Relaxed structures from a DFT study of these cases:
- Al on Ta's site in Ta5N6 (P63/mcm)
- Al on N's site in Ta5N6 (P63/mcm)
- interstitial Al in Ta5N6 (P63/mcm)
- Al migration by the interstitial mechanism in Ta5N6 (P63/mcm)

They can include metastable forms and reference structures, such as a clean host or a free molecule. Learned potentials proposed many of the starting structures, and made any amorphous part.

The perfect supercell (96 N and 80 Ta atoms), relaxed in r2SCAN:
176
Lattice="10.3718 0 0 -5.1859 8.9823 0 0 0 20.8407" pbc="T T T"
Ta 2.588 1.5 -0.001
Ta 7.774 1.5 -0.001
Ta -0.001 2.995 -0.001
Ta 5.184 2.995 -0.001
Ta -0.005 5.991 -0.001
Ta 5.181 5.991 -0.001
Ta -2.594 7.486 -0.002
Ta 2.591 7.486 -0.001
N 1.767 0.001 1.265
N 6.953 0.001 1.265
N 4.297 1.535 1.265
N 9.483 1.535 1.265
N 1.706 2.962 1.267
N 6.892 2.962 1.267
N -0.826 4.492 1.265
N 4.36 4.492 1.265
N 1.704 6.026 1.265
N 6.89 6.026 1.265
N -0.887 7.453 1.267
N 4.299 7.453 1.267
Ta 3.503 0.002 2.604
Ta 8.689 0.002 2.604
Ta 0.837 1.456 2.604
Ta 6.023 1.456 2.604
Ta 3.43 3.038 2.604
Ta 8.616 3.038 2.604
Ta 0.91 4.493 2.604
Ta 6.096 4.493 2.604
Ta -1.756 5.947 2.604
Ta 3.43 5.947 2.604
Ta 0.837 7.529 2.604
Ta 6.023 7.529 2.604
N 1.768 0.001 3.942
N 6.953 0.001 3.942
N 4.297 1.535 3.942
N 9.483 1.535 3.942
N 1.706 2.962 3.941
N 6.892 2.962 3.941
N -0.826 4.492 3.942
N 4.36 4.492 3.942
N 1.704 6.026 3.942
N 6.89 6.026 3.942
N -0.887 7.453 3.941
N 4.299 7.453 3.941
Ta 2.588 1.5 5.209
Ta 7.774 1.5 5.209
Ta -0.001 2.995 5.209
Ta 5.185 2.995 5.209
Ta -0.005 5.991 5.209
Ta 5.181 5.991 5.209
Ta -2.594 7.486 5.209
Ta 2.592 7.486 5.209
N 3.412 0.003 6.476
N 8.598 0.003 6.475
N 0.881 1.533 6.477
N 6.067 1.533 6.477
N 3.476 2.96 6.476
N 8.662 2.96 6.476
N 0.819 4.494 6.476
N 6.005 4.494 6.476
N -1.712 6.024 6.477
N 3.474 6.024 6.477
N 0.883 7.451 6.476
N 6.069 7.451 6.476
Ta 1.677 0.002 7.814
Ta 6.862 0.002 7.814
Ta 4.343 1.456 7.814
Ta 9.529 1.456 7.814
Ta 1.75 3.038 7.814
Ta 6.936 3.038 7.814
Ta -0.916 4.493 7.814
Ta 4.27 4.493 7.814
Ta 1.75 5.948 7.814
Ta 6.936 5.948 7.814
Ta -0.843 7.53 7.814
Ta 4.343 7.53 7.814
N 3.412 0.003 9.152
N 8.598 0.003 9.152
N 0.881 1.533 9.151
N 6.067 1.533 9.151
N 3.476 2.96 9.152
N 8.662 2.96 9.152
N 0.819 4.494 9.152
N 6.005 4.494 9.152
N -1.712 6.024 9.151
N 3.474 6.024 9.151
N 0.883 7.451 9.152
N 6.069 7.451 9.152
Ta 2.588 1.5 10.419
Ta 7.774 1.5 10.419
Ta -0.001 2.995 10.419
Ta 5.185 2.995 10.419
Ta -0.005 5.991 10.419
Ta 5.181 5.991 10.419
Ta -2.594 7.486 10.419
Ta 2.592 7.486 10.419
N 1.767 0.001 11.686
N 6.953 0.001 11.686
N 4.297 1.535 11.686
N 9.483 1.535 11.686
N 1.706 2.961 11.687
N 6.891 2.961 11.687
N -0.826 4.492 11.686
N 4.36 4.492 11.686
N 1.704 6.026 11.686
N 6.89 6.026 11.686
N -0.887 7.453 11.687
N 4.299 7.453 11.687
Ta 3.503 0.002 13.024
Ta 8.689 0.002 13.024
Ta 0.836 1.456 13.024
Ta 6.022 1.456 13.024
Ta 3.43 3.038 13.024
Ta 8.616 3.038 13.024
Ta 0.91 4.493 13.024
Ta 6.096 4.493 13.024
Ta -1.756 5.947 13.024
Ta 3.429 5.947 13.024
Ta 0.837 7.529 13.024
Ta 6.023 7.529 13.024
N 1.767 0.001 14.363
N 6.953 0.001 14.362
N 4.297 1.535 14.363
N 9.483 1.535 14.363
N 1.706 2.961 14.361
N 6.891 2.961 14.361
N -0.826 4.492 14.363
N 4.36 4.492 14.363
N 1.704 6.026 14.362
N 6.89 6.026 14.363
N -0.887 7.453 14.361
N 4.298 7.453 14.361
Ta 2.588 1.5 15.629
Ta 7.774 1.5 15.629
Ta -0.002 2.995 15.629
Ta 5.184 2.995 15.629
Ta -0.005 5.991 15.629
Ta 5.181 5.991 15.629
Ta -2.594 7.486 15.629
Ta 2.591 7.486 15.629
N 3.412 0.002 16.896
N 8.598 0.002 16.896
N 0.881 1.533 16.897
N 6.067 1.533 16.897
N 3.476 2.96 16.896
N 8.662 2.96 16.896
N 0.819 4.494 16.896
N 6.005 4.494 16.896
N -1.712 6.024 16.897
N 3.474 6.024 16.897
N 0.883 7.451 16.896
N 6.069 7.451 16.896
Ta 1.676 0.002 18.234
Ta 6.862 0.002 18.234
Ta 4.343 1.456 18.234
Ta 9.529 1.456 18.234
Ta 1.75 3.038 18.234
Ta 6.936 3.038 18.234
Ta -0.916 4.493 18.234
Ta 4.269 4.493 18.234
Ta 1.75 5.947 18.234
Ta 6.936 5.947 18.234
Ta -0.843 7.529 18.234
Ta 4.343 7.529 18.234
N 3.412 0.003 19.573
N 8.598 0.002 19.573
N 0.881 1.533 19.571
N 6.067 1.533 19.571
N 3.476 2.96 19.573
N 8.662 2.96 19.573
N 0.819 4.494 19.573
N 6.005 4.494 19.573
N -1.712 6.024 19.571
N 3.474 6.024 19.571
N 0.883 7.451 19.573
N 6.069 7.451 19.573
